Relaxed structures from a DFT study of a vacancy of Si next to interstitial H in SiGe (F-43m)

They can include metastable forms and reference structures, such as a clean host or a free molecule. Learned potentials proposed many of the starting structures, and made any amorphous part.

A periodic cell (Ge128HSi127, net moment 1 μB), relaxed in r2SCAN:
256
Lattice="-11.0934 11.0934 11.0934 11.0934 -11.0934 11.0934 11.0934 11.0934 -11.0934" pbc="T T T"
Ge 11.093 11.091 -8.321
Si 9.709 6.931 -6.933
Si 6.938 9.708 -6.934
Si 6.931 15.248 -6.932
Ge 8.316 5.552 -5.546
Ge 5.55 8.328 -5.545
Ge 11.093 8.32 -5.545
Ge 8.323 11.093 -5.544
Ge 5.547 13.861 -5.543
Si 4.167 4.165 -4.16
Si 9.698 4.167 -4.157
Si 6.933 6.939 -4.157
Si 12.48 6.932 -4.16
Si 4.159 9.71 -4.157
Si 9.708 9.707 -4.156
Si 6.933 12.475 -4.154
Si 4.164 15.244 -4.151
Ge 2.787 2.779 -2.768
Ge 8.317 2.773 -2.774
Ge 13.86 2.773 -2.774
Ge 5.549 5.549 -2.772
Ge 11.091 5.549 -2.77
Ge 16.64 5.54 -2.778
Ge 2.771 8.32 -2.773
Ge 8.32 8.323 -2.767
Ge 5.549 11.088 -2.765
Ge 2.778 13.86 -2.762
Ge 8.32 13.857 -2.762
Ge 5.549 16.61 -2.744
Si 4.167 1.386 -1.382
Si 9.698 1.389 -1.379
Si 1.387 4.159 -1.388
Si 6.933 4.159 -1.387
Si 12.478 4.162 -1.385
Si 4.155 6.93 -1.388
Si 9.708 6.938 -1.379
Si 1.382 9.702 -1.384
Si 6.93 9.7 -1.373
Si 4.165 12.466 -1.367
Si 9.7 12.471 -1.37
Si 1.387 15.251 -1.385
Si 4.164 18.017 -1.379
Si 6.934 15.207 -1.342
Ge 2.788 0.001 0.013
Ge 8.316 0 0.006
Ge 0.002 2.774 0.004
Ge 5.549 2.774 0.003
Ge 11.091 2.776 0.003
Ge 16.64 2.768 -0.006
Ge 2.766 5.545 -0.002
Ge 8.32 5.545 -0.001
Ge 13.87 5.546 -0.001
Ge 5.535 8.31 0.003
Ge 11.098 8.321 0.008
Ge 2.768 11.086 0.01
Ge 8.316 11.077 0.027
Ge -0.002 13.866 0
Ge 2.778 16.627 0.006
Ge 5.556 13.791 0.076
Si 4.168 -1.389 1.396
Si 9.709 -1.387 1.385
Si 1.388 1.385 1.389
Si 6.933 1.39 1.393
Si 12.48 1.387 1.385
Si 18.024 1.381 1.383
Si 4.155 4.158 1.384
Si 9.708 4.167 1.391
Si 15.255 4.156 1.384
Si 1.352 6.918 1.371
Si 6.931 6.935 1.389
Si 12.487 6.934 1.388
Si 4.144 9.678 1.405
Si 9.697 9.692 1.412
Si 1.383 12.474 1.391
Si 4.165 15.232 1.401
Si 1.386 18.021 1.384
Si 6.923 12.344 1.517
Ge 2.725 8.296 2.749
Ge 5.55 0.002 2.781
Ge 11.093 0.001 2.773
Ge 16.639 -0.004 2.771
Ge 2.771 2.773 2.774
Ge 8.32 2.78 2.777
Ge 13.869 2.772 2.772
Ge 19.407 2.766 2.773
Ge -0.018 5.538 2.773
Ge 5.535 5.549 2.764
Ge 16.641 5.542 2.773
Ge 11.098 5.555 2.774
Ge 8.276 8.329 2.783
Ge -0.011 11.092 2.774
Ge 2.78 13.844 2.781
Ge 8.317 13.836 2.793
Ge 0.003 16.634 2.772
Ge 5.549 16.631 2.779
Ge -2.771 19.412 2.77
Ge 2.772 19.411 2.773
Ge 5.536 10.866 2.947
Si 4.144 6.951 4.132
Si 9.697 6.958 4.146
Si 15.262 -4.15 4.158
Si 1.386 -1.388 4.16
Si 6.938 -1.387 4.162
Si 12.48 -1.386 4.159
Si -1.387 1.386 4.159
Si 4.159 1.39 4.163
Si 9.708 1.39 4.16
Si 15.254 1.384 4.161
Si 1.382 4.163 4.155
Si 6.93 4.173 4.154
Si 12.484 4.161 4.162
Si -1.395 6.93 4.162
Si -4.162 9.706 4.16
Si 1.377 9.704 4.158
Si 4.168 12.43 4.172
Si -1.395 12.483 4.158
Si 1.389 15.242 4.164
Si 6.934 15.241 4.166
Si 4.158 18.022 4.158
H 7.634 10.254 4.707
Ge 5.536 8.493 5.32
Ge 13.881 -5.533 5.548
Ge 5.546 -2.776 5.543
Ge 11.093 -2.774 5.545
Ge 2.771 0.001 5.548
Ge 8.323 0.003 5.547
Ge 13.865 0.001 5.548
Ge -0.002 2.774 5.548
Ge 5.549 2.781 5.541
Ge 11.092 2.781 5.548
Ge 2.768 5.556 5.54
Ge 8.316 5.574 5.53
Ge -0.011 8.321 5.546
Ge 11.099 8.324 5.544
Ge -2.778 11.093 5.547
Ge 5.544 13.849 5.544
Ge -5.544 13.869 5.545
Ge -0.015 13.874 5.548
Ge 2.773 16.635 5.547
Ge -2.778 5.54 5.551
Ge 13.873 5.542 5.552
Ge -5.545 8.311 5.554
Ge 2.735 11.108 5.562
Ge 8.437 11.173 5.626
Si 6.923 7.063 6.798
Si 9.715 -6.929 6.935
Si 6.931 -4.164 6.928
Si 12.481 -4.157 6.932
Si 4.161 -1.386 6.931
Si 9.706 -1.388 6.932
Si 1.386 1.391 6.936
Si 6.933 1.392 6.929
Si 12.48 1.389 6.938
Si -1.39 4.156 6.939
Si 4.166 4.18 6.919
Si 9.7 4.176 6.925
Si 1.383 6.938 6.928
Si 12.485 6.933 6.931
Si -6.928 9.703 6.937
Si -1.395 9.705 6.936
Si 4.168 9.719 6.884
Si -4.162 12.479 6.933
Si 1.359 12.49 6.943
Si 6.943 12.493 6.946
Si 4.159 15.244 6.929
Si -4.161 6.915 6.951
Si 9.766 9.723 6.97
Ge 5.556 5.623 8.245
Ge 8.328 -8.311 8.329
Ge 11.095 -5.543 8.321
Ge 2.775 -2.775 8.318
Ge 8.314 -2.774 8.313
Ge -0.001 0.001 8.328
Ge 5.547 0.003 8.314
Ge 11.092 0.001 8.321
Ge 2.778 2.785 8.314
Ge 8.32 2.785 8.31
Ge -0.002 5.546 8.32
Ge 11.094 5.549 8.316
Ge -8.314 8.314 8.323
Ge -2.777 8.314 8.326
Ge 2.78 8.327 8.297
Ge 8.317 8.34 8.289
Ge -5.544 11.091 8.323
Ge -0.015 11.095 8.327
Ge 5.544 11.09 8.303
Si 9.715 -9.705 9.711
Si 6.934 -6.931 9.709
Si 4.162 -4.163 9.703
Si 9.697 -4.16 9.7
Si 1.391 -1.385 9.708
Si 6.931 -1.385 9.702
Si 4.164 1.395 9.698
Si 9.703 1.392 9.702
Si 1.387 4.161 9.705
Si 6.934 4.205 9.661
Si -1.389 6.927 9.71
Si 4.165 6.948 9.686
Si 9.699 6.941 9.688
Si -9.683 9.705 9.724
Si -4.161 9.704 9.712
Si 1.389 9.711 9.696
Si 6.934 9.712 9.694
Si 4.159 12.476 9.697
Ge 8.317 -5.546 11.095
Ge 5.547 -2.774 11.089
Ge 11.076 -2.774 11.085
Ge 2.779 0.005 11.089
Ge 8.315 0.004 11.087
Ge 0.001 2.769 11.096
Ge 5.549 2.803 11.063
Ge -2.773 5.534 11.103
Ge 2.778 5.553 11.081
Ge 8.321 5.556 11.081
Ge -5.545 8.315 11.099
Ge 0.003 8.318 11.088
Ge 5.549 8.326 11.084
Ge 11.092 8.318 11.085
Ge 2.773 11.094 11.089
Ge 8.322 11.092 11.088
Si 9.697 -6.94 12.48
Si 6.931 -4.16 12.48
Si 4.164 -1.385 12.476
Si 9.698 -1.384 12.477
Si 1.391 1.384 12.479
Si 6.932 1.404 12.462
Si -1.394 4.141 12.488
Si 4.164 4.168 12.47
Si 9.704 4.163 12.474
Si -4.16 6.926 12.484
Si 1.386 6.931 12.475
Si 6.934 6.937 12.473
Si 4.158 9.705 12.475
Si 9.708 9.705 12.476
Ge 2.781 -2.772 13.868
Ge 8.315 -2.774 13.866
Ge 0.006 -0.003 13.871
Ge 5.548 0.007 13.858
Ge 2.779 2.776 13.861
Ge 8.316 2.779 13.861
Ge -0.001 5.538 13.865
Ge 5.548 5.552 13.862
Ge -2.771 8.317 13.865
Ge 2.772 8.319 13.864
Si 4.164 -4.164 15.255
Si 1.397 -1.385 15.255
Si -1.328 1.423 15.269
Si 4.165 1.39 15.25
Si 1.411 4.177 15.252
Si 6.933 4.165 15.251
Si -1.385 6.93 15.252
Ge 2.783 0.001 16.641
Ge -2.772 5.542 16.639
Ge 0.041 2.801 16.651
Si 1.409 1.394 18.034
Ge 0.041 0.011 19.442

A periodic cell (Ge128HSi127, charge -1, net moment 2 μB), relaxed in r2SCAN:
256
Lattice="-11.0934 11.0934 11.0934 11.0934 -11.0934 11.0934 11.0934 11.0934 -11.0934" pbc="T T T"
Ge 11.091 11.091 -8.32
Si 6.934 9.708 -6.934
Si 12.479 9.705 -6.933
Si 9.704 12.478 -6.933
Si 6.931 15.253 -6.932
Ge 8.32 5.546 -5.546
Ge 5.549 8.323 -5.545
Ge 11.092 8.319 -5.545
Ge 8.319 11.093 -5.545
Ge 5.545 13.866 -5.545
Si 4.163 4.161 -4.161
Si 9.708 4.159 -4.16
Si 6.935 6.934 -4.158
Si 12.478 6.931 -4.159
Si 4.16 9.709 -4.158
Si 9.705 9.705 -4.157
Si 6.931 12.479 -4.157
Si 4.157 15.252 -4.159
Ge 2.778 2.776 -2.771
Ge 5.546 5.546 -2.774
Ge 11.089 5.549 -2.768
Ge 16.636 5.543 -2.775
Ge 2.772 8.32 -2.774
Ge 8.317 8.322 -2.767
Ge 13.858 8.321 -2.767
Ge 5.548 11.091 -2.767
Ge 11.09 11.094 -2.769
Ge 2.775 13.863 -2.768
Ge 8.32 13.864 -2.769
Ge 5.547 16.632 -2.767
Si 4.163 1.385 -1.385
Si 9.708 1.387 -1.388
Si 1.388 4.162 -1.385
Si 6.934 4.159 -1.387
Si 12.479 4.159 -1.387
Si 4.159 6.933 -1.388
Si 9.702 6.936 -1.377
Si 15.249 6.932 -1.387
Si 1.386 9.708 -1.387
Si 6.929 9.703 -1.374
Si 12.466 9.705 -1.375
Si 4.162 12.476 -1.377
Si 9.699 12.473 -1.379
Si 6.93 15.24 -1.375
Si 4.157 18.023 -1.387
Ge 2.782 0 0.009
Ge 8.32 0 0
Ge 0.002 2.776 0.005
Ge 5.546 2.773 -0.001
Ge 11.089 2.778 0.003
Ge 16.636 2.771 -0.004
Ge 2.772 5.546 0
Ge 13.858 5.55 0.004
Ge 8.309 5.551 0.005
Ge -0.001 8.32 0
Ge 5.537 8.311 0.005
Ge 11.066 8.331 0.025
Ge 2.778 11.083 0.005
Ge 8.316 11.09 0.017
Ge 5.557 13.84 0.025
Ge 0.004 13.863 0.003
Ge 2.776 16.632 0.003
Si 4.165 -1.388 1.393
Si 1.387 1.385 1.391
Si 6.935 1.389 1.388
Si 12.478 1.388 1.384
Si 18.024 1.386 1.385
Si -1.389 4.161 1.391
Si 4.159 4.158 1.387
Si 9.702 4.17 1.389
Si 15.249 4.16 1.385
Si 1.384 6.933 1.387
Si 6.938 6.949 1.402
Si 12.465 6.937 1.391
Si -1.385 9.709 1.388
Si 4.175 9.712 1.402
Si 9.641 9.681 1.439
Si 6.907 12.415 1.439
Si 1.396 12.476 1.389
Si 4.163 15.239 1.391
Si -1.386 15.252 1.384
Si 1.386 18.023 1.385
Ge 5.549 0.001 2.777
Ge 11.092 0.001 2.772
Ge 16.637 0 2.772
Ge 2.772 2.773 2.774
Ge 8.317 2.779 2.776
Ge 13.858 2.779 2.774
Ge 19.41 2.772 2.773
Ge -0.001 5.546 2.774
Ge 16.636 5.546 2.774
Ge 5.537 5.551 2.764
Ge 11.066 5.572 2.785
Ge -2.773 8.323 2.777
Ge 2.777 8.311 2.764
Ge 13.858 8.322 2.775
Ge 0.006 11.091 2.776
Ge 11.073 11.084 2.773
Ge 2.798 13.84 2.785
Ge 8.31 13.847 2.773
Ge -2.773 13.866 2.772
Ge 0.005 16.632 2.774
Ge 5.548 16.633 2.775
Ge -2.774 19.411 2.772
Ge 2.772 19.41 2.773
Ge 8.147 8.411 2.865
Ge 5.637 10.921 2.865
Si 9.641 6.985 4.134
Si 4.211 12.415 4.134
Si 15.259 -4.154 4.158
Si 6.934 -1.387 4.161
Si 12.479 -1.386 4.158
Si 4.16 1.389 4.162
Si 9.705 1.39 4.159
Si 15.249 1.389 4.159
Si 1.386 4.16 4.161
Si 6.929 4.173 4.157
Si 12.466 4.171 4.158
Si -1.385 6.934 4.162
Si 4.175 6.949 4.166
Si 15.248 6.933 4.16
Si -4.161 9.708 4.161
Si 1.399 9.703 4.157
Si 12.47 9.709 4.162
Si -1.384 12.479 4.159
Si 1.397 15.24 4.158
Si 6.935 15.244 4.162
Si -4.16 15.253 4.158
Si -1.385 18.023 4.159
Si 4.159 18.022 4.159
H 7.527 10.301 4.755
Ge 5.637 8.411 5.374
Ge 13.875 -5.538 5.547
Ge 5.543 -2.775 5.547
Ge 11.091 -2.774 5.544
Ge 2.772 0 5.547
Ge 8.319 0.002 5.546
Ge 13.865 0 5.547
Ge -0.002 2.772 5.546
Ge 5.548 2.779 5.544
Ge 11.09 2.777 5.548
Ge -2.774 5.546 5.547
Ge 13.861 5.547 5.548
Ge 2.778 5.551 5.537
Ge 8.316 5.563 5.544
Ge -5.549 8.317 5.547
Ge 0.006 8.322 5.544
Ge 11.073 8.32 5.537
Ge -2.772 11.093 5.546
Ge 2.789 11.09 5.544
Ge 5.546 13.847 5.537
Ge 0.003 13.864 5.548
Ge 2.773 16.635 5.548
Ge 8.409 11.183 5.636
Si 9.71 -6.926 6.938
Si 6.931 -4.162 6.933
Si 12.481 -4.156 6.932
Si 4.156 -1.388 6.936
Si 9.704 -1.387 6.932
Si 1.385 1.387 6.935
Si 6.931 1.39 6.932
Si 12.478 1.388 6.934
Si -1.387 4.159 6.935
Si 4.162 4.17 6.929
Si 9.699 4.167 6.926
Si -4.162 6.93 6.936
Si 1.396 6.936 6.929
Si 12.468 6.937 6.925
Si 6.907 6.985 6.868
Si -1.384 9.705 6.932
Si 4.211 9.681 6.869
Si -4.161 12.478 6.932
Si 1.394 12.473 6.926
Si 4.163 15.242 6.925
Si 9.737 9.716 6.964
Si 6.941 12.511 6.965
Ge 8.324 -8.298 8.343
Ge 11.095 -5.541 8.323
Ge 8.317 -2.774 8.319
Ge 5.545 0.001 8.319
Ge 11.091 -0.001 8.319
Ge 2.775 2.778 8.317
Ge 8.32 2.777 8.318
Ge 0.004 5.549 8.317
Ge 11.09 5.546 8.317
Ge 5.557 5.572 8.294
Ge -2.773 8.319 8.319
Ge 2.798 8.331 8.294
Ge 8.31 8.32 8.301
Ge 13.862 8.316 8.318
Ge -5.548 11.091 8.319
Ge 0.003 11.094 8.318
Ge 5.545 11.084 8.301
Ge -2.775 13.865 8.319
Ge 2.772 13.864 8.317
Si 9.71 -9.702 9.714
Si 6.932 -6.92 9.72
Si 9.705 -4.156 9.708
Si 6.931 -1.386 9.707
Si 4.157 1.388 9.706
Si 9.706 1.388 9.706
Si 1.385 4.159 9.707
Si 6.931 4.171 9.693
Si 12.478 4.16 9.706
Si -1.386 6.931 9.706
Si 4.163 6.937 9.693
Si 9.698 6.937 9.696
Si -9.694 9.706 9.72
Si -4.16 9.705 9.707
Si 1.397 9.704 9.693
Si 6.935 9.709 9.697
Si 4.163 12.472 9.696
Ge 8.319 -5.538 11.103
Ge 5.543 -2.773 11.093
Ge 2.768 0.001 11.094
Ge 8.32 0 11.093
Ge -0.004 2.77 11.093
Ge 5.547 2.779 11.086
Ge -2.773 5.542 11.094
Ge 2.776 5.55 11.086
Ge 8.321 5.547 11.089
Ge -5.547 8.317 11.093
Ge 0.005 8.321 11.086
Ge 5.548 8.322 11.086
Ge 11.09 8.316 11.089
Ge 2.773 11.094 11.089
Ge 8.318 11.092 11.091
Si 6.931 -4.154 12.486
Si 4.155 -1.387 12.48
Si 1.375 1.379 12.484
Si 6.932 1.389 12.476
Si -1.395 4.149 12.484
Si 4.158 4.16 12.476
Si -4.161 6.929 12.48
Si 1.386 6.931 12.476
Si 6.932 6.933 12.475
Si -1.385 9.706 12.476
Si 4.159 9.706 12.475
Si 9.706 9.705 12.478
Ge 5.544 0 13.864
Ge 2.769 2.771 13.863
Ge -0.003 5.543 13.863
Ge 5.546 5.546 13.864
Ge -2.774 8.318 13.864
Ge 2.772 8.32 13.864
Si -1.356 1.418 15.262
Si 4.157 1.386 15.252
Si 1.399 4.174 15.253
Si -1.388 6.931 15.252
Ge 2.77 -0.001 16.639
Ge 0.022 2.796 16.645
Ge 5.546 2.772 16.638
Ge -2.775 5.544 16.639
Si 4.157 -1.388 18.026
Si 1.393 1.391 18.031
Ge 0.022 0.005 19.436
